Relaxed structures: amorphous Hf79Y21 oxynitride with 8% N

A learned potential made each cell by melting and quenching, and DFT then relaxed it at 0 K.

A cell of the glass, with its volume free (Hf28N5O59Y7), relaxed in r2SCAN+rVV10:
99
Lattice="10.9822 0 0 0 10.9822 0 0 0 10.9822" pbc="T T T"
Y 0.192 4.305 0.133
Hf 2.244 0.664 0.191
O 5.871 5.193 0.273
O 6.05 9.412 0.349
O 8.988 9.194 0.354
O 0.246 7.89 0.672
O 1.993 5.205 1.051
Hf 8.701 2.226 1.229
O 8.015 6.533 1.162
Y 3.824 4.015 1.447
Hf 4.408 9.366 1.566
O 2.664 2.155 1.727
Hf 9.421 7.829 1.825
O 10.492 5.742 1.886
O 10.428 2.919 1.975
N 2.715 10.572 1.985
Hf 1.306 6.769 2.101
Y 6.421 5.7 2.44
O 2.884 8.055 2.42
O 7.979 3.874 2.514
O 7.739 1.205 2.645
O 5.484 2.909 2.587
O 4.303 5.556 2.902
O 5.512 7.786 2.86
O 10.915 0.223 3.075
O 5.295 10.339 3.081
Y 4.139 1.225 3.241
N 0.011 8.238 3.235
O 8.293 9.091 3.241
Hf 9.628 4.694 3.347
Y 1.064 2.145 3.442
Hf 1.51 9.789 3.456
O 8.802 6.514 3.667
Hf 9.039 0.062 3.808
O 1.762 6.084 3.963
Hf 7.129 2.769 4.065
Hf 3.701 7.03 4.105
O 2.876 3.353 4.231
Hf 6.414 8.994 4.275
O 0.141 3.893 4.419
O 2.41 0.504 4.562
Hf 9.637 8.025 4.82
O 6.19 4.553 4.88
N 8.732 1.649 4.987
O 5.432 2.013 5.054
O 2.223 8.665 5.065
O 8.601 4.274 5.188
O 9.913 9.962 5.284
O 7.011 10.613 5.338
O 4.93 8.125 5.405
Hf 4.365 3.778 5.595
Hf 1.652 4.823 5.618
O 3.689 5.684 5.671
O 7.73 8.111 5.675
O 0.411 1.608 5.858
Hf 9.888 2.911 6.16
Hf 2.306 1.043 6.546
Hf 6.285 0.926 6.614
O 10.242 7.705 6.709
O 4.337 0.399 6.796
N 2.607 3.12 6.838
O 10.975 4.529 6.799
Hf 7.191 4.737 6.767
O 1.61 6.475 6.868
O 7.352 2.691 6.956
Hf 1.589 8.501 7.006
Y 10.042 0.007 7.14
O 6.45 6.533 7.291
O 1.107 10.465 7.259
O 5.205 4.106 7.413
Hf 4.796 7.64 7.427
Hf 8.149 7.757 7.632
O 8.833 5.838 7.664
O 3.325 9.014 7.87
O 9.698 1.997 7.981
Hf 10.949 6.035 8.157
O 5.965 9.011 8.283
O 9.092 9.522 8.601
N 6.402 0.523 8.7
Hf 4.469 10.598 8.737
O 2.846 1.051 8.821
O 0.662 7.946 8.811
O 4.126 6.482 8.881
Hf 2.348 3.116 8.956
O 7.114 4.452 8.976
Y 7.879 2.302 9.13
O 1.196 4.735 9.152
Hf 5.141 4.919 9.348
O 7.654 7.556 9.598
O 10.023 5.944 10.021
O 3.908 3.567 10.102
Hf 7.421 9.875 10.083
Hf 10.679 9.052 10.165
Hf 8.07 5.731 10.33
O 1.224 2.399 10.463
O 0.671 10.638 10.578
O 3.847 10.466 10.673
O 8.264 0.838 10.794
O 8.765 3.661 10.819

A cell of the glass, with its volume free (Hf27N5O57Y7), relaxed in r2SCAN+rVV10:
96
Lattice="10.6967 0 0 0 10.6967 0 0 0 10.6967" pbc="T T T"
O 3.677 5.309 0.036
Y 2.673 3.139 0.068
O 6.538 9.843 0.118
O 9.064 1.412 0.18
O 9.41 5.332 0.253
O 3.88 0.83 0.632
O 1.173 1.538 0.568
O 6.799 4.835 0.619
Hf 7.635 6.77 0.832
Hf 2.17 6.458 0.966
Hf 2.312 10.302 0.986
O 2.895 8.359 1.167
N 8.63 8.761 1.156
O 1.34 4.469 1.422
O 6.306 1.309 1.559
N 5.811 7.126 1.589
Hf 5.106 5.087 1.725
Hf 10.271 1.44 1.85
O 8.971 3.277 1.844
O 0.414 6.846 1.835
N 3.91 3.299 1.929
Hf 7.338 10.23 1.921
O 0.51 10.138 2.072
Hf 10.219 4.911 2.509
Hf 10.166 8.381 2.463
Hf 4.464 1.423 2.578
O 3.484 6.23 2.618
O 8.71 6.478 2.653
Hf 4.476 8.064 2.787
O 3.499 10.175 2.803
O 8.629 0.793 2.885
O 6.434 4.377 3.226
O 0.384 2.649 3.266
Hf 2.378 3.727 3.327
O 6.122 9.429 3.266
Hf 7.693 2.681 3.485
O 0.957 5.179 3.91
N 2.954 1.86 4.118
O 5.854 1.874 4.105
O 8.916 4.398 4.157
Hf 7.492 5.839 4.242
O 5.724 6.951 4.252
O 10.441 7.904 4.38
O 3.843 4.339 4.553
Y 2.571 10.369 4.926
O 8.393 2.168 5.249
O 4.104 8.691 5.15
Hf 6.497 8.755 5.194
O 8.128 10.069 5.24
O 0.37 10.438 5.31
O 8.118 7.42 5.449
Hf 4.472 2.577 5.471
Y 0.103 1.926 5.615
Y 4.557 5.865 5.937
Y 0.563 5.982 5.884
Hf 9.75 8.989 5.904
O 6.954 5.176 6.145
O 3.816 0.923 6.391
O 0.02 3.941 6.351
O 5.921 10.171 6.467
Hf 7.487 0.751 6.695
O 2.539 6.104 6.762
O 6.376 2.455 6.939
O 5.826 7.629 6.904
Y 8.664 3.736 6.973
O 4.13 3.799 7.007
O 0.384 8.004 7.043
O 2.451 9.731 7.19
O 9.34 1.326 7.317
Hf 4.374 9.047 7.343
O 1.295 1.668 7.618
O 8.385 8.635 7.604
O 9.521 5.896 7.661
Hf 7.518 6.661 7.667
Hf 2.993 0.917 8.181
O 5.047 5.665 8.32
Hf 5.629 3.707 8.387
O 7.334 0.256 8.713
O 7.47 4.657 8.67
Hf 3.057 5.862 8.708
O 3.385 7.875 8.679
Hf 1.334 8.633 8.661
O 4.617 10.402 8.8
O 1.683 4.32 9.101
Y 10.504 1.187 9.166
O 4.14 2.341 9.206
O 9.729 3.373 9.161
Hf 10.592 5.267 9.283
O 10.23 9.628 9.308
Hf 8.24 9.32 9.533
O 7.529 7.372 9.598
O 1.998 10.366 9.662
N 1.27 6.828 9.757
O 6.596 2.576 9.85
Hf 5.691 0.811 10.114
Hf 8.24 3.481 10.556

A cell of the glass, with its volume free (Hf27N5O57Y7), relaxed in r2SCAN+rVV10:
96
Lattice="10.7006 0 0 0 10.7006 0 0 0 10.7006" pbc="T T T"
O 5.425 2.44 0.047
O 2.282 0.9 0.217
Hf 5.757 4.598 0.187
Hf 0.936 7.037 0.178
N 9.84 2.675 0.346
Y 5.707 8.017 0.406
Hf 9.06 9.277 0.368
O 4.936 10.065 0.415
O 2.191 8.661 0.562
O 7.697 4.718 0.691
O 4.478 6.152 1.005
O 0.059 10.611 0.998
O 8.233 0.275 1.121
Hf 0.7 3.974 1.261
Y 6.241 0.822 1.386
O 3.035 3.424 1.571
N 10.302 8.007 1.621
O 7.403 8.683 1.646
N 1.537 5.808 1.929
O 5.609 4.343 2.201
Hf 1.234 9.43 2.266
Y 9.538 1.403 2.394
Hf 3.595 5.146 2.596
O 0.841 2.502 2.701
Hf 7.639 4.414 2.844
N 9.856 4.423 2.777
O 2.98 10.165 2.877
O 7.512 2.23 2.99
O 8.139 6.348 3.049
Hf 10.379 6.552 3.046
O 5.123 0.848 3.233
Y 2.832 1.783 3.392
Hf 7.614 8.257 3.524
O 0.18 10.66 3.539
O 1.184 8.112 3.883
N 5.691 8.358 3.994
O 2.287 4.011 4.335
O 4.423 3.012 4.369
Hf 0.301 3.835 4.419
Hf 4.315 9.943 4.431
O 8.244 9.998 4.405
O 4.055 5.858 4.492
O 6.8 4.084 4.644
O 9.443 7.71 4.65
Hf 6.165 2.056 4.654
O 0.479 5.875 4.918
Hf 10.162 9.603 4.991
O 2.937 0.579 5.24
O 0.231 2.055 5.346
O 5.633 0.281 5.628
Hf 5.355 7.161 5.589
Hf 1.835 7.305 5.744
O 3.585 8.336 5.693
Hf 3.768 4.208 5.899
O 9.412 4.243 5.86
O 7.363 6.499 5.938
O 7.73 2 6.303
Hf 9.456 6.321 6.265
O 0.81 8.872 6.38
O 9.575 0.002 6.618
Y 7.323 10.236 6.715
Hf 9.705 2.139 6.83
O 5.232 2.891 6.783
Y 7.132 4.326 6.758
O 5.16 5.522 7.004
O 2.764 5.896 7.013
O 2.29 3.398 7.133
Y 2.391 1.1 7.183
O 6.017 8.357 7.157
O 8.928 8.291 7.3
O 0.374 6.377 7.412
O 0.436 1.264 8.088
O 8.465 5.654 8.13
Hf 10.57 9.474 8.162
O 10.145 3.598 8.251
Hf 1.211 4.741 8.31
Hf 7.354 7.344 8.262
O 6.743 0.436 8.565
Hf 5.777 2.032 8.58
O 1.857 9.94 8.565
Hf 4.052 6.221 8.708
O 3.872 1.22 8.877
O 7.133 3.501 8.991
O 4.125 8.134 9.354
O 4.201 4.257 9.461
O 2.201 6.063 9.542
O 9.543 10.617 9.469
O 6.016 6.254 9.555
O 10.448 8.192 9.686
O 1.53 3.293 9.95
Hf 8.946 4.141 9.856
O 7.582 8.454 9.85
Hf 3.247 9.851 10.02
Hf 0.28 1.251 10.147
Hf 3.316 2.563 10.434
O 10.52 5.324 10.391

A cell of the glass, with its volume free (Hf27N5O57Y7), relaxed in r2SCAN+rVV10:
96
Lattice="10.6311 0 0 0 10.6311 0 0 0 10.6311" pbc="T T T"
O 10.475 1.752 0.152
N 4.278 9.294 0.232
O 2.325 0.474 0.264
O 6.085 7.671 0.319
O 4.702 5.425 0.513
Y 0.973 5.779 0.48
Y 8.464 0.48 0.579
Y 4.63 0.87 0.715
Hf 2.282 9.116 0.683
Hf 1.697 2.271 0.808
O 0.112 9.555 0.761
Hf 7.936 7.273 1.042
Y 8.295 3.79 1.094
O 6.033 2.679 1.589
Hf 4.344 3.888 1.637
O 2.282 4.324 1.727
O 1.522 7.526 2.003
Hf 5.054 8.661 2.032
O 10.308 4.812 2.223
O 3.41 1.996 2.268
O 7.564 5.535 2.329
O 8.402 2.007 2.466
N 5.988 10.506 2.567
O 0.715 2.171 2.66
O 6.821 7.921 2.747
Hf 10.621 8.808 2.714
O 3.215 9.301 2.831
O 9.253 7.357 2.866
O 8.921 10.015 2.884
O 4.412 6.939 3.112
Hf 6.414 1.624 3.401
O 0.777 10.504 3.372
Hf 1.273 3.944 3.45
O 4.978 4.174 3.574
Hf 9.846 1.114 3.732
Hf 9.198 5.509 3.761
Hf 6.097 5.98 3.827
Y 2.71 0.832 3.911
Hf 2.632 7.451 4.033
Hf 7.385 9.203 4.267
O 1.793 5.662 4.39
O 7.587 4.52 4.518
O 0.764 8.197 4.566
O 10.223 3.805 4.709
O 7.778 0.768 4.769
O 4.874 1.583 4.827
O 2.485 3.032 4.786
O 6.961 7.282 5.136
O 5.671 9.375 5.368
Hf 4.508 3.656 5.539
N 10.383 0.931 5.706
O 5.138 5.638 5.651
O 9.505 6.086 5.68
O 3.4 7.776 5.828
O 8.811 9.128 5.79
O 2.765 0.187 6.015
Hf 10.378 7.777 6.278
O 6.303 3.164 6.398
Hf 8.158 4.077 6.4
Y 1.096 4.556 6.395
Hf 5.39 7.543 6.548
Hf 4.749 0.099 6.632
Hf 8.614 0.361 6.729
Hf 1.089 0.474 7.043
O 3.177 4.192 6.998
O 1.247 6.587 7.096
O 8.594 2.336 7.423
O 6.696 0.237 7.454
O 0.934 9.116 7.519
O 9.917 4.455 7.706
O 1.246 2.276 7.909
O 7.368 5.085 7.912
N 4.409 9.174 7.903
O 4.265 1.6 7.985
Hf 2.658 7.837 7.957
O 9.433 7.595 8.116
O 4.122 6.512 8.267
O 6.511 7.526 8.293
O 9.826 0.092 8.452
Y 6.497 2.249 8.533
Hf 3.227 3.155 8.688
O 5.138 3.957 8.913
Hf 8.945 5.827 8.935
Hf 10.108 2.767 9.076
Hf 5.639 5.815 9.412
Hf 10.305 8.808 9.503
Hf 5.892 9.163 9.45
N 1.636 7.882 9.801
O 1.515 3.729 9.86
O 8.175 2.434 9.996
O 6.383 0.439 10.086
O 9.823 4.478 10.21
O 7.518 5.647 10.412
O 8.244 9.052 10.435
O 3.701 2.74 10.624
O 9.745 7.002 10.618

A cell of the glass, with its volume free (Hf27N5O57Y7), relaxed in r2SCAN+rVV10:
96
Lattice="10.5773 0 0 0 10.5773 0 0 0 10.5773" pbc="T T T"
Y 2.224 8.513 0.024
O 6.195 4.255 0.335
Hf 6.654 8.494 0.501
Hf 9.217 0.232 0.718
O 9.077 5.332 0.651
Hf 9.853 7.307 0.816
O 3.249 6.699 0.905
O 3.18 2.759 1.035
O 2.461 0.002 1.054
Hf 4.97 5.722 1.225
O 0.27 1.223 1.312
O 8.616 8.91 1.364
Y 9.921 3.511 1.642
Y 4.603 0.082 1.757
O 1.321 4.887 1.941
O 6.613 6.582 1.94
O 0.92 7.686 2.037
O 6.318 9.316 2.296
O 8.416 0.582 2.53
O 7.748 3.772 2.739
O 9.168 6.994 2.749
Hf 2.611 3.434 2.883
O 4.149 4.81 2.868
Y 1.341 0.295 3.108
O 5.612 1.433 3.165
O 3.211 9.449 3.16
Hf 8.219 8.96 3.337
O 0.794 2.575 3.361
Hf 7.459 2.025 3.541
Hf 0.655 6.375 3.548
O 3.127 1.622 3.73
O 9.891 4.79 3.654
Hf 7.846 5.636 3.672
O 10.19 9.534 3.893
O 7.264 7.516 4.444
O 2.002 4.691 4.477
O 9.252 2.075 4.84
O 6.014 5.11 4.781
Hf 4.057 5.522 4.9
Hf 3.311 8.811 4.93
O 7.619 10.013 5.03
Hf 4.695 1.441 5.073
Hf 0.129 3.505 5.081
O 9.777 7.027 5.058
O 4.756 7.426 5.092
N 1.832 7.327 5.206
N 6.67 2.072 5.489
O 4.349 3.415 5.629
Hf 0.159 8.697 5.648
O 4.874 10.024 5.605
O 1.787 10.051 5.623
O 8.221 4.713 5.669
Hf 6.393 8.572 5.931
Hf 8.312 0.96 6.264
Hf 6.417 3.905 6.468
O 0.148 5.059 6.531
N 1.2 2.569 6.652
Hf 8.977 6.164 6.822
O 10.045 10.326 6.849
O 3.52 1.238 6.869
N 3.632 5.458 6.922
O 7.995 7.951 7.036
Hf 1.48 0.645 7.329
Hf 3.046 3.347 7.294
Hf 1.694 6.351 7.308
O 0.024 7.651 7.495
O 7.03 0.102 7.666
O 8.479 2.378 7.709
O 5.28 8.34 7.687
O 6.534 5.591 7.849
N 5.726 2.888 8.273
Hf 4.701 6.537 8.387
Y 10.384 3.392 8.472
O 1.727 4.667 8.478
O 8.98 5.088 8.545
Y 4.641 10.334 8.476
O 2.838 7.426 8.612
Y 9.088 9.082 8.563
O 2.478 10.336 8.941
O 0.326 1.218 8.967
Hf 7.218 1.573 9.144
O 3.013 2.409 9.088
O 3.96 4.98 9.858
Hf 7.554 5.511 9.889
O 8.243 7.458 9.928
Hf 4.745 3.053 10.049
O 7.672 10.187 10.023
O 0.783 6.667 10.136
O 5.821 6.792 10.134
O 5.51 1.205 10.383
Hf 1.747 1.458 10.418
O 10.465 9.26 10.364
O 0.77 3.418 10.483
Hf 1.976 5.178 10.543
O 4.833 9.244 10.514
O 8.584 2.102 10.565

A cell of the glass, with its volume free (Hf27N5O60Y9), relaxed in r2SCAN+rVV10:
101
Lattice="10.8773 0 0 0 10.8773 0 0 0 10.8773" pbc="T T T"
O 5.407 6.758 0.174
O 8.688 5.513 0.345
Hf 1.697 7.676 0.31
Hf 7.002 0.237 0.501
O 2.901 9.295 0.841
O 0.165 0.617 1.066
O 5.204 0.735 1.14
Y 7.14 4.087 1.055
O 2.82 1.597 1.222
O 4.975 3.728 1.274
O 6.635 8.972 1.253
O 9.125 2.986 1.395
Hf 10.379 4.699 1.57
Hf 4.311 5.66 1.726
O 0.409 8.492 1.655
O 2.521 6.68 1.852
O 8.223 0.516 2.036
Y 4.481 9.661 2.153
N 1.065 3.662 2.288
Hf 1.179 1.678 2.543
O 6.398 5.607 2.542
Hf 6.766 7.588 2.749
Y 10.001 10.088 2.841
O 4.704 7.389 2.924
Y 4.456 2.363 2.955
O 6.708 2.932 2.987
O 0.317 6.05 3.018
O 9.007 4.66 3.188
O 8.649 7.64 3.226
Hf 8.607 2.238 3.274
O 3.777 4.547 3.346
Hf 1.578 7.953 3.326
O 10.357 1.392 3.548
O 1.284 10.329 3.525
O 4.535 0.318 3.844
Hf 1.84 4.719 3.905
O 3.224 9.041 4.014
O 2.467 1.822 4.079
O 6.191 8.973 4.131
Hf 9.61 6.266 4.36
O 7.632 0.786 4.492
O 10.864 8.047 4.505
Y 6.52 4.406 4.628
N 2.471 6.6 4.752
Hf 2.687 10.865 4.933
Hf 6.047 10.685 5.031
Hf 4.289 7.693 5.126
O 9.67 10.355 5.092
O 5.091 2.771 5.17
O 8.754 2.77 5.34
O 6.02 6.567 5.389
O 0.158 5.08 5.488
O 8.363 5.169 5.682
O 2.507 4.071 5.8
O 8.84 7.561 6.229
Hf 10.361 8.902 6.222
O 4.464 9.718 6.179
Hf 8.768 0.893 6.266
O 3.205 1.302 6.617
O 1.437 10.108 6.581
Hf 9.768 3.886 6.745
Hf 1.872 5.879 6.673
O 0.027 2.131 6.753
Hf 4.044 3.179 6.763
O 6.878 0.266 6.857
O 5.983 4.366 7.049
Hf 7.326 6.45 7.004
O 3.412 7.354 7.001
O 0.752 7.603 7.326
O 9.42 10.147 7.572
Hf 1.447 1.187 7.768
O 8.644 2.364 7.954
O 3.189 4.899 8.075
O 0.355 4.994 8.081
Hf 2.323 8.685 8.085
Y 5.072 10.801 8.077
O 8.429 4.949 8.211
O 5.154 2.148 8.398
N 6.01 7.212 8.408
Hf 6.888 3.261 8.527
O 3.003 10.464 8.8
O 0.212 0.483 9.214
N 2.261 2.42 9.215
Hf 4.565 6.006 9.254
N 8.779 7.737 9.421
Hf 9.879 9.505 9.359
Hf 1.611 4.289 9.615
Hf 9.673 5.9 9.587
O 3.005 7.385 9.554
O 0.923 8.92 9.696
O 6.199 9.945 9.729
O 5.905 4.422 9.816
Hf 6.797 8.053 10.067
O 10.64 3.766 10.341
O 7.247 2.102 10.408
Y 9.681 1.788 10.479
Y 4.226 2.619 10.533
O 8.776 10.55 10.498
Y 1.906 0.116 10.734
O 3.254 4.875 10.715
O 0.507 6.052 10.752
